Relaxed point defects in Ge3F8 (P21/c)

Each is one defect in a periodic cell, named by the atoms that it adds and removes. Nearby atoms may have rearranged, and its site needn't be the most stable one. Unless it was free, the lattice is the bulk crystal's, which may come from another functional.

S in place of one Ge atom (F64Ge23S, charge -1, atomic moments summing to 0.6 μB), loosely relaxed in HSE06:
88
Lattice="0 -10.077 0 9.7193 -5.0385 -0.0039 0.1651 0 11.6969" pbc="T T T"
Ge 4.984 -4.897 0.058
F 6.315 -9.043 0.27
F 1.539 -4.15 0.334
F 1.051 -6.672 0.397
F 6.367 -3.858 0.46
F 0.747 -1.614 0.577
F 5.744 -11.502 0.651
F 1.161 -9.225 0.697
F 6.113 -6.304 0.827
F 8.142 -7.784 1.539
F 8.531 -5.196 1.505
F 9.229 -10.108 1.604
F 4.282 -9.677 1.693
F 4.276 -4.614 1.689
Ge 7.188 -12.039 2.057
Ge 2.048 -7.468 2.086
Ge 2.234 -1.999 2.077
Ge 7.255 -6.519 2.277
F 6.638 -10.296 2.812
F 0.438 -7.596 2.841
F 1.655 -10.609 2.893
F 5.89 -7.604 2.889
F 1.936 -5.474 2.896
F 5.54 -12.692 3.001
F 6.472 -5.012 2.96
F 0.825 -3.062 3.023
Ge 5.195 -9.403 3.731
Ge 0.408 -4.846 3.784
Ge 4.818 -4.174 3.893
S 8.555 -6.375 4.115
F 7.923 -12.173 4.192
F 3.233 -7.44 4.288
F 3.268 -2.275 4.344
F 6.802 -8.908 4.932
F 6.357 -3.843 5.233
F 1.758 -4.097 5.286
F 5.931 -6.527 5.385
F 5.892 -11.414 5.49
F 1.651 -9.154 5.471
F 1.132 -6.614 5.513
F 1.068 -1.628 5.59
Ge 7.303 -12.462 5.861
Ge 2.495 -7.702 5.915
Ge 7.381 -7.446 5.878
Ge 2.498 -2.573 5.968
F 8.682 -13.498 6.237
F 8.86 -8.359 6.241
F 4.004 -8.564 6.406
F 3.974 -3.508 6.386
F 8.202 -10.974 6.474
F 3.38 -6.112 6.543
F 3.302 -11.122 6.622
F 7.995 -5.916 6.767
F 6.595 -7.942 7.392
F 6.628 -12.708 7.526
F 1.831 -2.902 7.621
F 1.863 -7.768 7.65
Ge 9.698 -10.494 7.791
Ge 4.768 -5.523 7.811
Ge 9.631 -5.394 7.78
Ge 4.775 -10.48 7.853
F 9.109 -12.165 8.716
F 9.144 -7.115 8.713
F 4.198 -12.17 8.812
F 8.26 -9.658 8.753
F 3.303 -9.649 8.845
F 4.243 -7.14 8.838
F 8.234 -4.508 8.815
F 3.389 -4.649 8.867
Ge 7.635 -12.943 9.715
Ge 2.722 -7.981 9.705
Ge 2.759 -2.968 9.741
Ge 7.743 -7.981 9.795
F 0.969 -5.363 9.934
F 5.682 -10.365 10.021
F 0.938 -10.274 10.074
F 5.884 -5.235 10.156
F 9.196 -8.661 10.965
F 8.443 -6.135 10.969
F 8.976 -13.699 11.128
F 4.156 -8.545 11.087
F 4.253 -3.466 11.064
F 8.557 -11.114 11.188
F 3.581 -10.986 11.393
F 3.864 -6.046 11.447
Ge 0.315 -5.161 11.619
Ge 9.791 -5.182 11.643
Ge 5.049 -10.027 11.687

V in place of one Ge atom (F64Ge23V, charge +1, atomic moments summing to 1.9 μB), relaxed in r2SCAN+rVV10:
88
Lattice="0 -10.077 0 9.7193 -5.0385 -0.0039 0.1651 0 11.6969" pbc="T T T"
Ge 9.682 -10.086 0.024
F 8.211 -5.961 0.016
Ge 9.707 -5.05 0.293
F 6.266 -9.12 0.403
F 6.227 -4.082 0.393
F 5.603 -11.605 0.543
F 1.412 -4.098 0.456
F 5.609 -6.598 0.58
F 1.413 -9.105 0.671
F 0.767 -6.585 0.706
F 0.832 -1.572 0.77
F 4.088 -9.8 1.58
F 4.066 -4.792 1.588
F 8.954 -9.826 1.66
Ge 7.036 -12.102 1.921
Ge 7.042 -7.157 1.909
Ge 2.237 -7.101 1.999
Ge 2.329 -2.175 1.977
F 9.178 -4.93 2.143
F 6.441 -10.456 2.828
F 6.451 -5.465 2.762
F 5.549 -2.897 2.846
F 1.876 -10.534 2.883
F 5.547 -7.944 2.928
F 1.65 -5.458 2.927
F 0.823 -2.938 2.941
F 0.842 -8.039 3.084
Ge 5.02 -4.589 3.733
Ge 5.057 -9.566 3.867
Ge 0.182 -4.58 3.872
F 8.022 -12.15 4.018
V 0.521 -9.728 3.971
F 3.29 -7.255 4.204
F 3.206 -2.221 4.169
F 8.126 -7.055 4.312
F 6.575 -4.079 4.888
F 6.597 -9.035 5.083
F 1.593 -3.91 5.201
F 0.996 -1.312 5.155
F 8.999 -13.951 5.327
F 1.827 -9.066 5.262
F 1.119 -6.553 5.347
F 5.928 -6.578 5.53
Ge 7.509 -12.754 5.629
F 6.05 -11.739 5.608
Ge 2.569 -7.463 5.848
Ge 2.441 -2.391 5.788
Ge 7.383 -7.537 5.889
F 8.805 -8.549 6.257
F 4.004 -8.404 6.345
F 3.837 -3.362 6.323
F 3.264 -10.941 6.391
F 8.496 -11.443 6.455
F 3.317 -5.902 6.466
F 8.161 -6.065 6.732
F 7.221 -13.449 7.226
F 1.586 -2.513 7.352
F 6.666 -7.98 7.509
F 1.78 -7.714 7.465
Ge 4.723 -10.429 7.765
Ge 4.739 -5.352 7.817
Ge 9.754 -10.681 7.931
Ge 9.61 -5.564 8.083
F 4.174 -12.121 8.694
F 3.276 -9.603 8.746
F 4.151 -7.06 8.724
F 8.186 -9.826 8.768
F 3.252 -4.527 8.763
F 9.204 -12.345 8.882
F 9.071 -7.234 8.868
F 8.195 -4.753 9.156
Ge 7.519 -8.202 9.652
Ge 2.74 -7.925 9.703
Ge 2.761 -2.856 9.747
Ge 7.694 -13.082 9.897
F 5.702 -10.281 9.995
F 5.676 -5.296 10.01
F 0.857 -5.341 10.086
F 0.761 -10.336 10.307
F 4.176 -8.503 11.011
F 4.161 -3.483 11.014
F 9.006 -8.589 11.063
F 3.522 -11.003 11.166
F 3.502 -5.986 11.207
F 8.417 -11.071 11.254
F 8.979 -13.603 11.422
Ge 4.969 -10.054 11.646
Ge 4.962 -5.055 11.647

V in place of one Ge atom (F64Ge23V, charge -1, atomic moments summing to 1.9 μB), loosely relaxed in r2SCAN+rVV10:
88
Lattice="0 -10.077 0 9.7193 -5.0385 -0.0039 0.1651 0 11.6969" pbc="T T T"
V 0.002 -10.075 -0.001
Ge 4.85 -5.051 0.008
Ge 0.001 -5.037 0
F 6.327 -9.109 0.401
F 6.304 -4.096 0.42
F 1.522 -9.021 0.543
F 1.477 -4.155 0.491
F 0.741 -6.624 0.608
F 0.928 -1.642 0.635
F 5.674 -11.588 0.677
F 5.648 -6.574 0.699
F 8.982 -9.833 1.626
F 4.161 -9.736 1.62
F 4.15 -4.722 1.644
Ge 2.19 -7.364 1.796
F 8.992 -4.93 1.782
Ge 2.27 -2.166 1.88
Ge 7.137 -12.088 2.01
Ge 7.15 -7.06 2.024
F 5.683 -12.971 2.932
F 1.7 -10.569 2.884
F 6.552 -10.443 2.901
F 0.766 -8.07 2.912
F 1.669 -5.562 2.873
F 6.538 -5.412 2.903
F 0.856 -3.011 2.93
F 5.692 -7.934 2.963
Ge 0.2 -9.769 3.787
Ge 5.106 -9.57 3.911
Ge 0.328 -4.699 3.871
Ge 5.075 -4.543 3.856
F 8.073 -12.24 4.207
F 3.268 -7.372 4.219
F 8.086 -7.216 4.204
F 3.32 -2.286 4.252
F 1.705 -9.154 5.197
F 6.567 -9.026 5.189
F 1.792 -4.128 5.169
F 6.561 -4.001 5.152
F 5.892 -11.588 5.363
F 1.084 -6.651 5.392
F 5.915 -6.547 5.376
F 1.099 -1.648 5.39
Ge 7.339 -12.539 5.841
Ge 2.509 -7.638 5.83
Ge 7.377 -7.475 5.862
Ge 2.548 -2.572 5.85
F 8.789 -13.464 6.301
F 3.971 -8.565 6.316
F 8.803 -8.46 6.3
F 3.994 -3.525 6.329
F 3.327 -11.111 6.54
F 8.096 -10.984 6.522
F 3.319 -6.087 6.503
F 8.18 -5.958 6.495
F 6.568 -12.826 7.439
F 1.8 -7.896 7.488
F 6.618 -7.741 7.473
F 1.814 -2.872 7.484
Ge 4.812 -10.569 7.836
Ge 9.559 -10.412 7.821
Ge 4.781 -5.542 7.781
Ge 9.686 -5.343 7.904
F 4.194 -7.178 8.729
F 9.03 -12.1 8.762
F 3.349 -9.7 8.789
F 8.218 -9.551 8.819
F 9.12 -7.042 8.78
F 3.335 -4.669 8.791
F 8.187 -4.543 8.807
F 4.203 -2.141 8.759
Ge 2.736 -8.053 9.669
Ge 2.748 -3.025 9.681
Ge 7.616 -12.945 9.811
F 0.895 -10.182 9.909
Ge 7.697 -7.747 9.897
F 5.736 -10.391 10.048
F 5.726 -5.376 10.073
F 0.904 -5.279 10.066
F 4.238 -8.538 10.993
F 4.212 -3.524 11.015
F 8.959 -13.469 11.056
F 9.145 -8.487 11.084
F 8.365 -6.09 11.148
F 8.409 -10.957 11.202
F 3.582 -11.016 11.272
F 3.559 -6.003 11.291
Ge 5.036 -10.061 11.684

V in place of one Ge atom (F64Ge23V, charge -3, atomic moments summing to 1.9 μB), loosely relaxed in r2SCAN+rVV10:
88
Lattice="0 -10.077 0 9.7193 -5.0385 -0.0039 0.1651 0 11.6969" pbc="T T T"
Ge 9.679 -10.099 0.032
Ge 4.857 -5.097 0.023
F 6.378 -9.214 0.424
F 1.515 -8.993 0.479
F 1.472 -4.207 0.476
F 6.453 -3.908 0.616
F 5.536 -11.638 0.701
F 0.614 -6.644 0.739
F 0.903 -1.636 0.666
F 5.891 -6.753 0.811
F 8.971 -9.757 1.649
F 4.157 -9.672 1.609
F 8.971 -4.821 1.711
Ge 7.05 -12.475 1.757
Ge 2.183 -7.288 1.868
Ge 2.249 -2.142 1.909
F 4.183 -4.929 1.959
Ge 7.216 -7.201 2.077
F 1.677 -10.533 2.859
F 0.766 -8.064 2.919
F 1.619 -5.516 2.88
F 0.837 -2.984 2.922
F 5.665 -3.03 2.936
F 6.555 -10.492 2.956
F 5.76 -8.019 3.042
F 6.579 -5.521 2.963
Ge 5.001 -4.734 3.803
Ge 0.22 -9.723 3.86
Ge 5.206 -9.726 3.934
Ge 0.258 -4.684 3.891
F 8.157 -12.345 4.204
F 3.211 -7.277 4.175
F 3.267 -2.255 4.179
F 8.178 -7.322 4.313
F 1.712 -9.097 5.119
F 1.738 -4.069 5.137
F 6.647 -4.087 5.188
F 6.625 -9.115 5.284
F 0.997 -6.616 5.284
F 1.076 -1.583 5.313
F 5.955 -11.677 5.361
F 5.965 -6.649 5.404
Ge 7.404 -12.645 5.809
Ge 2.471 -7.529 5.819
Ge 2.526 -2.513 5.805
Ge 7.406 -7.548 5.935
F 8.874 -13.539 6.309
F 3.925 -8.48 6.287
F 3.958 -3.44 6.289
F 3.299 -11.04 6.446
F 8.841 -8.536 6.4
F 8.158 -11.065 6.492
F 3.168 -6.011 6.469
F 8.22 -6.041 6.567
F 1.676 -7.878 7.391
F 1.754 -2.787 7.409
F 6.674 -12.907 7.452
F 6.647 -7.798 7.553
Ge 4.77 -10.457 7.795
Ge 9.572 -10.422 7.804
Ge 4.932 -5.379 7.902
Ge 0.123 -0.369 7.938
F 4.222 -12.164 8.694
F 9.035 -12.106 8.727
F 3.397 -9.702 8.715
F 8.219 -9.611 8.823
F 9.137 -7.096 8.811
F 4.189 -6.998 8.84
F 8.346 -4.545 8.76
F 3.395 -4.541 8.866
F 5.922 -5.142 9.504
Ge 7.626 -13.001 9.692
Ge 2.79 -2.872 9.731
F 0.885 -10.302 9.904
Ge 2.742 -7.742 9.917
Ge 7.706 -7.743 9.905
F 5.738 -10.443 10.078
F 0.835 -5.365 10.104
F 8.99 -13.472 10.974
F 4.356 -8.478 10.979
F 4.071 -3.272 11.045
F 9.147 -8.499 11.084
F 8.363 -6.082 11.131
F 3.069 -6.399 11.198
F 8.361 -10.973 11.259
F 3.501 -10.874 11.265
V 0.176 -10.057 11.684
Ge 5.028 -10.047 11.686

V in place of one Ge atom (F64Ge23V, charge -2, atomic moments summing to 2.7 μB), relaxed in r2SCAN+rVV10:
88
Lattice="0 -10.077 0 9.7193 -5.0385 -0.0039 0.1651 0 11.6969" pbc="T T T"
V 0.001 -10.076 -0.001
Ge 4.842 -5.052 0.017
F 6.332 -9.115 0.423
F 6.304 -4.11 0.441
F 1.649 -8.95 0.55
F 1.478 -4.159 0.498
F 5.672 -11.594 0.647
F 0.743 -6.62 0.605
F 0.927 -1.684 0.637
F 5.631 -6.582 0.687
F 4.167 -9.757 1.619
F 8.982 -9.836 1.622
Ge 2.222 -7.513 1.684
F 4.139 -4.741 1.652
F 8.977 -4.987 1.928
Ge 2.217 -2.231 1.871
Ge 7.124 -12.13 2.023
Ge 7.151 -7.08 2.061
F 1.684 -10.58 2.846
F 6.527 -10.482 2.899
F 0.782 -8.085 2.858
F 5.678 -7.975 2.941
F 1.698 -5.448 2.939
F 6.48 -5.444 2.911
F 5.657 -2.919 2.919
F 0.786 -2.973 2.962
Ge 0.141 -9.802 3.694
Ge 5.082 -9.592 3.908
Ge 0.337 -4.714 3.892
Ge 5.019 -4.575 3.867
F 8.034 -12.301 4.157
F 8.025 -7.224 4.178
F 3.339 -7.307 4.252
F 3.315 -2.265 4.27
F 6.52 -4.027 5.141
F 1.809 -9.139 5.205
F 6.55 -9.048 5.157
F 1.771 -4.09 5.238
F 5.889 -11.61 5.35
F 5.853 -6.576 5.344
F 1.115 -6.654 5.423
F 1.107 -1.62 5.436
Ge 7.333 -12.573 5.823
Ge 2.556 -7.633 5.829
Ge 7.329 -7.477 5.863
Ge 2.554 -2.539 5.871
F 8.78 -13.492 6.256
F 4.032 -8.536 6.348
F 8.77 -8.457 6.269
F 3.998 -3.501 6.343
F 8.116 -11.022 6.454
F 3.336 -6.063 6.535
F 8.078 -5.972 6.486
F 3.367 -11.084 6.552
F 6.572 -12.847 7.423
F 6.547 -7.805 7.439
F 1.86 -7.888 7.513
F 1.852 -2.812 7.536
Ge 4.867 -10.536 7.825
Ge 9.549 -10.398 7.801
Ge 4.806 -5.52 7.784
Ge 9.746 -5.31 7.998
F 9.101 -12.139 8.73
F 4.23 -12.194 8.773
F 3.407 -9.668 8.781
F 8.188 -9.664 8.752
F 4.208 -7.137 8.75
F 9.103 -7.027 8.833
F 3.36 -4.631 8.793
F 8.202 -4.532 8.845
Ge 2.735 -8.032 9.632
Ge 2.762 -2.983 9.668
Ge 7.671 -12.882 9.82
F 0.91 -10.126 9.764
F 5.747 -10.37 10.04
Ge 7.663 -7.6 10.007
F 5.72 -5.355 10.073
F 0.905 -5.275 10.068
F 4.255 -8.529 11.005
F 4.214 -3.517 11.045
F 8.96 -13.429 11.056
F 9.144 -8.492 11.086
F 8.237 -6.163 11.142
F 8.407 -10.953 11.196
F 3.582 -11.002 11.25
F 3.554 -5.997 11.27
Ge 5.044 -10.059 11.675
Ge 0.166 -5.037 11.695

V in place of one Ge atom (F64Ge23V, atomic moments summing to 1 μB), loosely relaxed in r2SCAN+rVV10:
88
Lattice="0 -10.077 0 9.7193 -5.0385 -0.0039 0.1651 0 11.6969" pbc="T T T"
V 0.002 -10.076 0
Ge 0.001 -5.037 -0.001
Ge 4.861 -5.042 0
F 1.452 -9.113 0.414
F 1.458 -4.093 0.433
F 6.308 -9.128 0.455
F 6.312 -4.096 0.46
F 5.651 -11.62 0.651
F 0.809 -6.571 0.666
F 5.658 -6.583 0.661
F 0.859 -1.568 0.676
F 4.128 -9.802 1.627
F 9.008 -9.787 1.635
F 4.129 -4.771 1.634
F 9.012 -4.766 1.721
Ge 7.113 -12.165 1.955
Ge 2.294 -7.053 1.999
Ge 7.109 -7.123 1.994
Ge 2.269 -2.088 1.975
F 1.701 -10.493 2.89
F 6.549 -10.502 2.893
F 0.845 -7.962 2.925
F 6.531 -5.468 2.91
F 1.696 -5.423 2.913
F 5.672 -2.942 2.939
F 5.671 -7.987 2.951
F 0.813 -2.925 2.961
Ge 0.239 -9.623 3.835
Ge 5.113 -9.656 3.888
Ge 0.236 -4.571 3.89
Ge 5.099 -4.588 3.889
F 8.098 -12.331 4.193
F 8.086 -7.281 4.208
F 3.24 -7.245 4.205
F 3.241 -2.24 4.229
F 1.729 -9.083 5.174
F 6.575 -9.101 5.181
F 1.7 -4.051 5.202
F 6.567 -4.064 5.175
F 5.931 -11.647 5.38
F 1.066 -6.599 5.404
F 5.916 -6.616 5.408
F 1.065 -1.561 5.409
Ge 7.379 -12.6 5.833
Ge 2.516 -7.555 5.839
Ge 7.371 -7.556 5.853
Ge 2.507 -2.511 5.859
F 8.821 -13.55 6.284
F 3.971 -8.496 6.283
F 8.82 -8.512 6.289
F 3.955 -3.465 6.31
F 8.185 -11.061 6.49
F 3.321 -11.048 6.516
F 3.312 -6.011 6.511
F 8.158 -6.028 6.517
F 6.644 -12.871 7.461
F 6.646 -7.866 7.487
F 1.8 -7.831 7.484
F 1.789 -2.781 7.498
Ge 4.789 -10.526 7.804
Ge 9.65 -10.54 7.802
Ge 4.773 -5.457 7.806
Ge 9.647 -5.486 7.857
F 9.073 -12.186 8.731
F 4.215 -7.126 8.741
F 4.214 -12.171 8.753
F 8.191 -9.688 8.777
F 3.356 -9.645 8.781
F 9.041 -7.148 8.766
F 3.337 -4.61 8.799
F 8.185 -4.618 8.803
Ge 7.619 -13.024 9.72
Ge 7.592 -8.058 9.692
Ge 2.776 -7.991 9.697
Ge 2.774 -2.947 9.738
F 0.876 -10.346 9.971
F 5.757 -10.342 10.058
F 0.877 -5.326 10.056
F 5.757 -5.312 10.065
F 9.029 -13.544 11.016
F 4.228 -8.53 11.031
F 9.076 -8.542 11.025
F 4.236 -3.493 11.04
F 3.575 -11.017 11.231
F 3.577 -5.984 11.237
F 8.429 -11.019 11.257
F 8.436 -5.999 11.278
Ge 5.025 -10.071 11.692

V in place of one Ge atom (F64Ge23V, charge +2, atomic moments summing to 1 μB), loosely relaxed in r2SCAN+rVV10:
88
Lattice="0 -10.077 0 9.7193 -5.0385 -0.0039 0.1651 0 11.6969" pbc="T T T"
Ge 9.655 -10.084 0.009
F 8.269 -5.704 0.113
F 5.583 -11.634 0.547
F 6.231 -9.136 0.458
F 5.604 -6.596 0.542
F 6.218 -4.065 0.465
F 1.415 -4.011 0.512
F 0.801 -6.517 0.73
F 0.785 -1.5 0.704
F 1.191 -9.12 0.817
F 4.065 -9.886 1.64
F 8.958 -9.783 1.647
F 4.007 -4.82 1.567
Ge 2.222 -2.502 1.695
Ge 7.023 -12.219 1.857
Ge 6.973 -7.275 1.919
Ge 2.246 -7.045 2.119
F 6.462 -10.549 2.822
F 6.383 -5.582 2.8
F 5.534 -8.064 2.934
F 5.601 -2.981 2.876
F 0.762 -2.923 2.867
F 1.645 -5.419 2.957
F 1.832 -10.274 3.069
F 0.795 -7.996 3.256
F 8.858 -5.035 3.4
Ge 5.015 -9.763 3.809
Ge 5.079 -4.639 3.846
Ge 0.102 -4.518 3.874
F 8.075 -12.244 4
F 3.172 -2.139 4.113
V 0.609 -9.646 4.17
F 8.096 -7.492 4.209
F 3.257 -7.225 4.219
F 6.668 -4.152 4.98
F 6.496 -9.209 5.204
F 1.57 -3.82 5.152
F 0.981 -1.224 5.211
F 6.004 -11.781 5.445
F 1.816 -8.967 5.445
F 5.946 -6.661 5.384
F 1.176 -6.453 5.47
Ge 7.501 -12.715 5.625
F 9.052 -13.783 5.663
Ge 2.523 -2.372 5.748
Ge 7.318 -7.695 5.829
Ge 2.657 -7.34 5.923
F 3.918 -3.335 6.249
F 8.774 -8.632 6.327
F 8.379 -11.27 6.381
F 3.285 -10.91 6.38
F 4.046 -8.363 6.354
F 3.5 -5.824 6.443
F 8.161 -6.148 6.504
F 7.059 -13.216 7.296
F 1.669 -2.539 7.319
F 6.628 -7.933 7.5
F 1.925 -7.531 7.571
Ge 9.689 -10.536 7.745
Ge 4.751 -10.374 7.781
Ge 9.622 -5.685 7.773
Ge 4.924 -5.373 7.871
F 9.2 -12.265 8.649
F 4.205 -12.1 8.681
F 3.329 -9.539 8.745
F 3.388 -4.536 8.709
F 8.135 -9.813 8.761
F 9.042 -7.253 8.77
F 4.296 -7.047 8.766
F 8.272 -4.759 8.883
Ge 7.706 -13.073 9.545
Ge 7.509 -8.198 9.625
Ge 2.8 -2.9 9.643
Ge 2.8 -7.813 9.707
F 1.016 -10.502 10.026
F 5.661 -10.245 10.024
F 5.754 -5.223 10.022
F 0.912 -5.278 10.132
F 9.257 -13.587 10.915
F 4.161 -3.479 11.023
F 9.026 -8.554 11.056
F 4.11 -8.521 11.123
F 3.538 -5.966 11.128
F 8.416 -11.069 11.242
F 3.483 -11.018 11.202
Ge 0.292 -10.077 11.546
Ge 4.937 -10.074 11.684
Ge 4.979 -5.037 11.654

V in place of one Ge atom (F64Ge23V, charge +1), loosely relaxed in HSE06:
88
Lattice="0 -10.077 0 9.7193 -5.0385 -0.0039 0.1651 0 11.6969" pbc="T T T"
Ge 4.844 -10.08 0.005
Ge 0.001 -5.036 0
F 1.418 -9.146 0.442
F 1.423 -4.053 0.429
F 6.327 -4.094 0.43
F 6.288 -9.136 0.456
F 5.674 -6.573 0.644
F 5.642 -11.619 0.66
F 0.842 -6.554 0.666
F 0.757 -1.484 0.666
F 4.124 -9.813 1.644
F 9.007 -9.803 1.638
F 4.153 -4.759 1.625
F 8.988 -4.718 1.574
Ge 7.11 -12.156 1.94
Ge 7.087 -7.169 1.978
Ge 2.314 -7.029 2.016
Ge 2.328 -2.101 2.131
F 1.688 -10.498 2.916
F 6.548 -10.509 2.899
F 0.87 -7.981 2.938
F 5.649 -7.989 2.948
F 6.57 -5.48 2.896
F 1.7 -5.412 2.926
F 5.687 -2.949 2.949
F 0.805 -2.92 2.973
Ge 5.101 -9.668 3.869
Ge 0.209 -4.59 3.884
Ge 5.143 -4.615 3.875
Ge 0.289 -9.581 3.953
F 8.117 -12.335 4.196
F 8.07 -7.314 4.198
F 3.235 -7.246 4.215
F 3.174 -2.233 4.189
F 1.737 -9.074 5.199
F 6.553 -9.123 5.184
F 6.587 -4.061 5.205
F 1.671 -4.026 5.204
F 5.947 -11.667 5.429
F 1.078 -6.602 5.413
F 5.92 -6.622 5.407
F 1.051 -1.537 5.415
Ge 7.405 -12.603 5.823
Ge 7.35 -7.592 5.83
Ge 2.538 -7.519 5.861
Ge 2.48 -2.509 5.871
F 8.836 -13.575 6.278
F 3.967 -8.49 6.282
F 8.809 -8.51 6.278
F 3.94 -3.444 6.259
F 3.3 -11.052 6.486
F 8.216 -11.085 6.488
F 3.335 -5.989 6.508
F 8.15 -6.037 6.491
F 6.71 -12.877 7.502
F 6.652 -7.865 7.476
F 1.818 -7.799 7.493
F 1.769 -2.778 7.498
Ge 9.595 -5.527 7.739
Ge 4.747 -10.502 7.82
Ge 9.677 -10.522 7.808
Ge 4.786 -5.444 7.826
F 4.198 -12.165 8.744
F 9.083 -12.191 8.721
F 4.237 -7.124 8.743
F 8.187 -9.698 8.765
F 3.318 -9.633 8.795
F 9.016 -7.129 8.754
F 3.337 -4.604 8.794
F 8.198 -4.613 8.775
Ge 7.567 -13.01 9.574
Ge 7.572 -8.081 9.674
Ge 2.799 -7.946 9.712
Ge 2.775 -2.958 9.755
F 5.761 -5.3 10.048
F 0.897 -10.393 10.114
F 5.733 -10.355 10.067
F 0.878 -5.307 10.054
F 9.127 -13.627 11.02
F 9.043 -8.557 11.027
F 4.213 -8.541 11.047
F 4.243 -3.494 11.033
F 3.597 -5.978 11.237
F 8.464 -5.963 11.246
F 8.463 -11.058 11.264
F 3.559 -11.019 11.26
Ge 5.042 -5.034 11.687
V 0.166 0 11.696

V in place of one Ge atom (F64Ge23V, atomic moments summing to 1 μB), loosely relaxed in HSE06:
88
Lattice="0 -10.077 0 9.7193 -5.0385 -0.0039 0.1651 0 11.6969" pbc="T T T"
V 0.001 -10.076 0
Ge 4.858 -10.07 -0.002
Ge 0.001 -5.037 -0.001
Ge 4.863 -5.043 -0.002
F 1.432 -9.117 0.396
F 6.3 -9.124 0.445
F 1.449 -4.088 0.424
F 6.304 -4.091 0.448
F 5.658 -11.608 0.651
F 0.814 -6.562 0.664
F 5.666 -6.572 0.66
F 0.861 -1.552 0.669
F 4.133 -9.8 1.628
F 9.014 -9.788 1.635
F 4.136 -4.77 1.631
F 9.022 -4.769 1.707
Ge 7.115 -12.161 1.958
Ge 2.293 -7.058 1.998
Ge 7.111 -7.125 1.996
Ge 2.267 -2.086 1.974
F 1.702 -10.494 2.888
F 6.553 -10.501 2.896
F 0.843 -7.966 2.922
F 6.534 -5.469 2.911
F 1.697 -5.427 2.914
F 5.671 -2.941 2.937
F 5.668 -7.984 2.95
F 0.811 -2.927 2.958
Ge 0.235 -9.626 3.827
Ge 5.116 -9.653 3.884
Ge 0.235 -4.571 3.887
Ge 5.1 -4.588 3.883
F 8.091 -12.33 4.195
F 8.079 -7.28 4.208
F 3.23 -7.248 4.205
F 3.234 -2.241 4.228
F 1.722 -9.073 5.173
F 6.568 -9.09 5.184
F 6.561 -4.053 5.176
F 1.695 -4.041 5.201
F 5.939 -11.643 5.389
F 1.072 -6.597 5.413
F 5.923 -6.612 5.421
F 1.074 -1.556 5.419
Ge 7.38 -12.6 5.833
Ge 2.513 -7.556 5.84
Ge 7.374 -7.555 5.852
Ge 2.507 -2.511 5.859
F 8.813 -13.555 6.274
F 3.963 -8.5 6.271
F 8.815 -8.514 6.279
F 3.948 -3.469 6.301
F 3.328 -11.059 6.515
F 8.191 -11.07 6.49
F 3.318 -6.021 6.508
F 8.165 -6.038 6.518
F 6.651 -12.87 7.462
F 6.656 -7.863 7.487
F 1.807 -7.832 7.484
F 1.796 -2.782 7.497
Ge 4.788 -10.526 7.811
Ge 9.652 -10.541 7.805
Ge 4.771 -5.459 7.81
Ge 9.65 -5.484 7.864
F 9.075 -12.185 8.734
F 4.218 -7.128 8.742
F 4.215 -12.172 8.755
F 8.19 -9.685 8.777
F 3.353 -9.644 8.78
F 9.043 -7.145 8.769
F 3.333 -4.611 8.796
F 8.184 -4.617 8.804
Ge 7.621 -13.025 9.721
Ge 7.593 -8.053 9.693
Ge 2.774 -7.989 9.696
Ge 2.771 -2.951 9.735
F 0.865 -10.344 9.984
F 5.75 -10.342 10.061
F 0.872 -5.325 10.057
F 5.752 -5.313 10.063
F 9.026 -13.56 11.023
F 4.22 -8.541 11.032
F 9.072 -8.55 11.028
F 4.229 -3.504 11.04
F 3.582 -11.022 11.243
F 3.586 -5.988 11.247
F 8.437 -11.024 11.267
F 8.454 -5.994 11.296

V in place of one Ge atom (F64Ge23V, charge -1, atomic moments summing to 1.9 μB), relaxed in HSE06:
88
Lattice="0 -10.077 0 9.7193 -5.0385 -0.0039 0.1651 0 11.6969" pbc="T T T"
V 0.001 -10.075 -0.001
Ge 4.851 -5.052 0.007
Ge 0.001 -5.037 0
F 6.318 -9.103 0.39
F 6.297 -4.093 0.41
F 1.507 -9.013 0.53
F 1.471 -4.151 0.478
F 0.743 -6.616 0.607
F 0.935 -1.625 0.634
F 5.681 -11.579 0.67
F 5.658 -6.565 0.696
F 8.99 -9.833 1.625
F 4.167 -9.738 1.62
F 4.158 -4.727 1.644
Ge 2.183 -7.366 1.797
F 9.001 -4.926 1.773
Ge 2.263 -2.164 1.886
Ge 7.14 -12.09 2.008
Ge 7.149 -7.066 2.029
F 5.682 -12.977 2.926
F 1.699 -10.566 2.888
F 6.554 -10.448 2.902
F 0.762 -8.072 2.909
F 1.676 -5.559 2.877
F 6.538 -5.418 2.905
F 0.853 -3.012 2.931
F 5.69 -7.941 2.96
Ge 0.198 -9.769 3.784
Ge 5.104 -9.577 3.909
Ge 0.332 -4.698 3.865
Ge 5.07 -4.546 3.855
F 8.065 -12.249 4.203
F 3.26 -7.37 4.217
F 8.076 -7.226 4.204
F 3.31 -2.283 4.254
F 6.554 -3.994 5.148
F 1.699 -9.141 5.201
F 6.56 -9.019 5.19
F 1.783 -4.114 5.176
F 5.902 -11.587 5.366
F 1.089 -6.645 5.402
F 5.923 -6.546 5.386
F 1.105 -1.642 5.403
Ge 7.34 -12.543 5.84
Ge 2.509 -7.633 5.827
Ge 7.377 -7.479 5.865
Ge 2.548 -2.569 5.852
F 8.782 -13.47 6.288
F 3.963 -8.566 6.306
F 8.797 -8.467 6.29
F 3.985 -3.526 6.326
F 3.334 -11.118 6.544
F 8.104 -10.998 6.514
F 3.326 -6.093 6.502
F 8.187 -5.971 6.491
F 6.577 -12.83 7.438
F 1.809 -7.886 7.488
F 6.625 -7.741 7.475
F 1.821 -2.863 7.489
Ge 4.816 -10.566 7.837
Ge 9.554 -10.414 7.827
Ge 4.782 -5.536 7.783
Ge 9.689 -5.344 7.907
F 4.196 -7.171 8.732
F 9.034 -12.1 8.761
F 3.349 -9.694 8.787
F 8.21 -9.553 8.815
F 9.125 -7.04 8.782
F 3.332 -4.665 8.79
F 8.188 -4.546 8.803
F 4.205 -2.135 8.765
Ge 2.737 -8.046 9.664
Ge 2.747 -3.022 9.683
Ge 7.624 -12.948 9.805
F 0.886 -10.187 9.919
Ge 7.704 -7.744 9.896
F 5.728 -10.385 10.049
F 5.719 -5.374 10.072
F 0.896 -5.279 10.067
F 4.228 -8.546 10.997
F 4.205 -3.533 11.022
F 8.952 -13.487 11.057
F 9.143 -8.496 11.085
F 8.415 -10.961 11.214
F 8.379 -6.099 11.161
F 3.589 -11.019 11.282
F 3.567 -6.008 11.302
Ge 5.035 -10.059 11.685
